Relaxed surfaces of Mn3Co20B6 (Fm-3m)

Miller indices refer to the conventional cell with roughly a = 10.3 Å. A slab's termination, or an adsorbate's site, needn't be the most stable one. Unless it was free, the lattice is the bulk crystal's, which may come from another functional.

A (110) slab (18 B, 60 Co and 9 Mn atoms, net moment 120.8 μB), relaxed in r2SCAN with the first 45 atoms held:
87
Lattice="7.3788 0 0 0 10.4352 0 0 0 24.2124" pbc="T T F"
Mn 0 0 5.656
B 0 2.766 5.948
Co 1.574 4.047 5.902
Co 5.805 4.047 5.902
Co 1.574 6.388 5.902
Co 5.805 6.388 5.902
B 0 7.669 5.948
Co 2.521 0 6.029
Co 4.858 0 6.029
Mn 3.689 2.661 6.022
Mn 3.689 7.775 6.022
Co 3.689 5.218 6.816
Co 1.292 1.769 7.053
Co 6.086 1.769 7.053
Co 1.292 8.667 7.053
Co 6.086 8.667 7.053
Co 0 4.002 7.644
B 1.74 5.218 7.633
B 5.638 5.218 7.633
Co 0 6.433 7.644
Co 3.689 1.231 7.889
Co 3.689 9.204 7.889
B 2.034 0 7.971
B 5.345 0 7.971
Co 2.396 3.395 8.284
Co 4.982 3.395 8.284
Co 2.396 7.04 8.284
Co 4.982 7.04 8.284
Co 0 0 8.384
Co 1.967 1.218 9.579
Co 5.412 1.218 9.579
B 3.689 2.398 9.579
Mn 0 2.609 9.579
Co 1.136 5.218 9.579
Mn 3.689 5.218 9.579
Co 6.243 5.218 9.579
Mn 0 7.826 9.579
B 3.689 8.038 9.579
Co 1.967 9.217 9.579
Co 5.412 9.217 9.579
Co 0 0 10.715
Co 2.413 3.412 10.856
Co 4.966 3.412 10.856
Co 2.413 7.023 10.856
Co 4.966 7.023 10.856
B 1.99 0 11.261
B 5.389 0 11.261
Co 3.689 1.207 11.264
Co 3.689 9.228 11.264
Co 0 3.991 11.574
B 1.708 5.218 11.574
B 5.671 5.218 11.574
Co 0 6.444 11.574
Co 1.275 1.802 11.993
Co 6.103 1.802 11.993
Co 1.275 8.633 11.993
Co 6.103 8.633 11.993
Co 3.689 5.218 12.161
Co 2.559 0 13.229
Co 4.82 0 13.229
Mn 3.689 2.574 13.205
Mn 3.689 7.861 13.205
Mn 0 0 13.304
B 0 2.767 13.301
Co 1.699 4.015 13.296
Co 5.68 4.015 13.296
Co 1.699 6.42 13.296
Co 5.68 6.42 13.296
B 0 7.669 13.301
Co 3.689 5.218 14.494
Co 1.304 1.796 14.574
Co 6.075 1.796 14.574
Co 1.304 8.639 14.574
Co 6.075 8.639 14.574
B 1.585 5.218 15.037
B 5.794 5.218 15.037
Co 0 3.919 15.102
Co 0 6.516 15.102
B 1.961 0 15.159
B 5.418 0 15.159
Co 3.689 1.211 15.241
Co 3.689 9.224 15.241
Co 2.529 3.44 15.535
Co 4.85 3.44 15.535
Co 2.529 6.995 15.535
Co 4.85 6.995 15.535
Co 0 0 15.758

A (110) slab with F added as an adsorbate (18 B, 60 Co, 1 F and 9 Mn atoms, net moment 121.5 μB), relaxed in r2SCAN with the first 46 atoms held:
88
Lattice="7.3788 0 0 0 10.4352 0 0 0 24.2124" pbc="T T F"
Co 0 0 5.958
Co 2.528 3.445 6.181
Co 4.851 3.445 6.181
Co 2.528 6.99 6.181
Co 4.851 6.99 6.181
B 1.962 0 6.546
B 5.416 0 6.546
Co 3.689 1.213 6.463
Co 3.689 9.222 6.463
Co 0 3.919 6.613
Co 0 6.517 6.613
B 1.584 5.218 6.687
B 5.795 5.218 6.687
Co 1.303 1.797 7.139
Co 6.076 1.797 7.139
Co 1.303 8.638 7.139
Co 6.076 8.638 7.139
Co 3.689 5.218 7.234
Mn 0 0 8.414
B 0 2.773 8.42
Co 1.695 4.016 8.423
Co 5.684 4.016 8.423
Co 1.695 6.419 8.423
Co 5.684 6.419 8.423
B 0 7.662 8.42
Co 2.558 0 8.472
Co 4.821 0 8.472
Mn 3.689 2.584 8.494
Mn 3.689 7.851 8.494
Co 3.689 5.218 9.579
Co 1.277 1.806 9.72
Co 6.102 1.806 9.72
Co 1.277 8.63 9.72
Co 6.102 8.63 9.72
B 1.695 5.218 10.139
B 5.683 5.218 10.139
Co 0 4 10.166
Co 0 6.435 10.166
B 1.994 0 10.438
B 5.385 0 10.438
Co 3.689 1.218 10.411
Co 3.689 9.217 10.411
Co 2.413 3.412 10.856
Co 4.966 3.412 10.856
Co 2.413 7.023 10.856
Co 4.966 7.023 10.856
Co 0.001 0 11.031
Co 1.963 1.223 12.132
Co 5.41 1.236 12.12
B 3.695 2.409 12.142
Mn 0.001 2.601 12.114
Co 1.147 5.218 12.113
Co 6.243 5.218 12.117
Mn 0.001 7.834 12.114
B 3.695 8.026 12.142
Co 1.963 9.212 12.132
Co 5.41 9.199 12.12
Mn 3.699 5.218 12.205
Co 0.003 0 13.35
Co 2.402 3.391 13.433
Co 4.998 3.385 13.439
Co 2.402 7.045 13.433
Co 4.998 7.05 13.439
B 5.347 0 13.69
B 2.034 0 13.806
Co 3.677 1.23 13.848
Co 3.677 9.205 13.848
Co 0.015 4.004 14.046
Co 0.015 6.431 14.046
B 1.758 5.218 14.052
B 5.652 5.218 14.064
Co 1.276 1.774 14.592
Co 1.276 8.662 14.592
Co 6.111 1.755 14.658
Co 6.111 8.68 14.658
Co 3.705 5.218 14.904
Co 4.911 0 15.629
Mn 3.708 2.699 15.69
B 0.019 2.782 15.735
B 0.019 7.653 15.735
Mn 3.708 7.736 15.69
Co 2.583 0 15.789
Co 1.583 4.06 15.797
Co 5.828 4.055 15.8
Co 1.583 6.375 15.797
Co 5.828 6.38 15.8
Mn 0.036 0 16.157
F 1.583 0 17.41

A (110) slab (18 B, 60 Co and 9 Mn atoms, net moment 121 μB), relaxed in r2SCAN with the first 46 atoms held:
87
Lattice="7.3788 0 0 0 10.4352 0 0 0 24.2124" pbc="T T F"
Co 0 0 5.958
Co 2.528 3.445 6.181
Co 4.851 3.445 6.181
Co 2.528 6.99 6.181
Co 4.851 6.99 6.181
B 1.962 0 6.546
B 5.416 0 6.546
Co 3.689 1.213 6.463
Co 3.689 9.222 6.463
Co 0 3.919 6.613
Co 0 6.517 6.613
B 1.584 5.218 6.687
B 5.795 5.218 6.687
Co 1.303 1.797 7.139
Co 6.076 1.797 7.139
Co 1.303 8.638 7.139
Co 6.076 8.638 7.139
Co 3.689 5.218 7.234
Mn 0 0 8.414
B 0 2.773 8.42
Co 1.695 4.016 8.423
Co 5.684 4.016 8.423
Co 1.695 6.419 8.423
Co 5.684 6.419 8.423
B 0 7.662 8.42
Co 2.558 0 8.472
Co 4.821 0 8.472
Mn 3.689 2.584 8.494
Mn 3.689 7.851 8.494
Co 3.689 5.218 9.579
Co 1.277 1.806 9.72
Co 6.102 1.806 9.72
Co 1.277 8.63 9.72
Co 6.102 8.63 9.72
B 1.695 5.218 10.139
B 5.683 5.218 10.139
Co 0 4 10.166
Co 0 6.435 10.166
B 1.994 0 10.438
B 5.385 0 10.438
Co 3.689 1.218 10.411
Co 3.689 9.217 10.411
Co 2.413 3.412 10.856
Co 4.966 3.412 10.856
Co 2.413 7.023 10.856
Co 4.966 7.023 10.856
Co 0 0 11.025
Co 1.955 1.237 12.118
Co 5.424 1.237 12.118
B 3.689 2.419 12.139
Mn 0 2.61 12.123
Co 1.141 5.218 12.122
Co 6.237 5.218 12.122
Mn 0 7.825 12.123
B 3.689 8.016 12.139
Co 1.955 9.199 12.118
Co 5.423 9.199 12.118
Mn 3.689 5.218 12.215
Co 0 0 13.338
Co 2.389 3.386 13.438
Co 4.99 3.386 13.438
Co 2.388 7.049 13.438
Co 4.99 7.049 13.438
B 2.039 0 13.712
B 5.34 0 13.712
Co 3.689 1.231 13.807
Co 3.689 9.204 13.807
Co 0 4.003 14.063
B 1.75 5.217 14.07
B 5.628 5.217 14.07
Co 0 6.432 14.063
Co 1.292 1.755 14.66
Co 6.087 1.755 14.66
Co 1.292 8.68 14.661
Co 6.087 8.68 14.661
Co 3.689 5.218 14.92
Co 2.525 0.001 15.67
Co 4.854 0.001 15.67
Mn 3.689 2.655 15.689
Mn 3.689 7.78 15.688
B 0 2.765 15.757
Co 1.573 4.049 15.806
Co 5.806 4.049 15.806
Co 1.574 6.387 15.806
Co 5.805 6.387 15.806
B 0 7.67 15.757
Mn 0 0.001 16.08
